Relaxed structures from a DFT study of the reaction O2* → 2 O* on Rh(211) precovered with 16.9 O per nm²

They can include metastable forms and reference structures, such as a clean host or a free molecule. Learned potentials proposed many of the starting structures, and made any amorphous part.

A slab (O18Rh72), relaxed in rev-vdW-DF2 with the first 36 atoms held:
90
Lattice="10.4379 0 0 -2.0876 10.227 0 0 0 25" pbc="T T F"
Rh 9.394 0.852 6
Rh 7.307 2.557 6
Rh 5.219 4.261 6
Rh 3.131 5.966 6
Rh 1.044 7.67 6
Rh -1.044 9.375 6
Rh 3.479 0 6.778
Rh 1.392 1.704 6.778
Rh -0.696 3.409 6.778
Rh 7.654 5.114 6.778
Rh 5.567 6.818 6.778
Rh 3.479 8.523 6.778
Rh 5.915 0.852 7.556
Rh 3.827 2.557 7.556
Rh 1.74 4.261 7.556
Rh -0.348 5.966 7.556
Rh 8.002 7.67 7.556
Rh 5.915 9.375 7.556
Rh 0 0 8.334
Rh 8.35 1.704 8.334
Rh 6.263 3.409 8.334
Rh 4.175 5.114 8.334
Rh 2.088 6.818 8.334
Rh 0 8.523 8.334
Rh 2.436 0.852 9.112
Rh 0.348 2.557 9.112
Rh 8.698 4.261 9.112
Rh 6.611 5.966 9.112
Rh 4.523 7.67 9.112
Rh 2.436 9.375 9.112
Rh 6.959 0 9.89
Rh 4.871 1.704 9.89
Rh 2.783 3.409 9.89
Rh 0.696 5.114 9.89
Rh -1.392 6.818 9.89
Rh 6.959 8.523 9.89
Rh 9.385 0.859 10.633
Rh 7.287 2.563 10.65
Rh 5.199 4.264 10.649
Rh 3.124 5.948 10.644
Rh -1.044 9.372 10.614
Rh 1.026 7.675 10.68
Rh 1.4 1.689 11.412
Rh 7.608 5.113 11.381
Rh 5.535 6.822 11.417
Rh 3.479 8.492 11.414
Rh 1.374 10.215 11.431
Rh 9.725 3.464 11.479
Rh 5.951 0.841 12.157
Rh 3.81 2.524 12.179
Rh 1.757 4.219 12.18
Rh -0.315 5.981 12.217
Rh 7.965 7.666 12.163
Rh 5.909 9.387 12.209
Rh 10.413 0.016 12.879
Rh 8.417 1.758 12.987
Rh 6.241 3.314 13.001
Rh 4.275 5.175 13.043
Rh 2.1 6.795 12.957
Rh -0.08 8.518 12.957
O 9.045 3.668 13.575
Rh 2.373 9.316 13.734
Rh 8.029 5.409 13.943
O 1.295 3.338 13.959
O 7.198 7.278 13.994
Rh 5.165 7.511 14.009
O 3.615 1.961 14.107
O 5.911 0.491 14.152
O 6.12 4.824 14.201
O 3.235 7.627 14.422
Rh 2.347 0.38 14.585
Rh 0.101 1.772 14.777
O -0.786 8.932 14.835
Rh -0.051 4.432 14.905
O 3.571 5.032 14.88
Rh 7.659 0.514 15.021
Rh 7.587 8.974 15.118
Rh 5.446 2.065 15.236
Rh 2.753 3.296 15.384
Rh 2.102 6.234 15.51
O 5.659 8.807 15.485
O 1.757 9.848 15.464
Rh -0.716 6.985 15.786
O 9.464 0.59 15.88
O 1.706 1.692 15.944
O 8.913 5.233 15.909
O 1.431 4.591 16.283
O 4.354 2.878 16.435
O 0.955 7.383 16.452
O 8.185 7.759 16.499
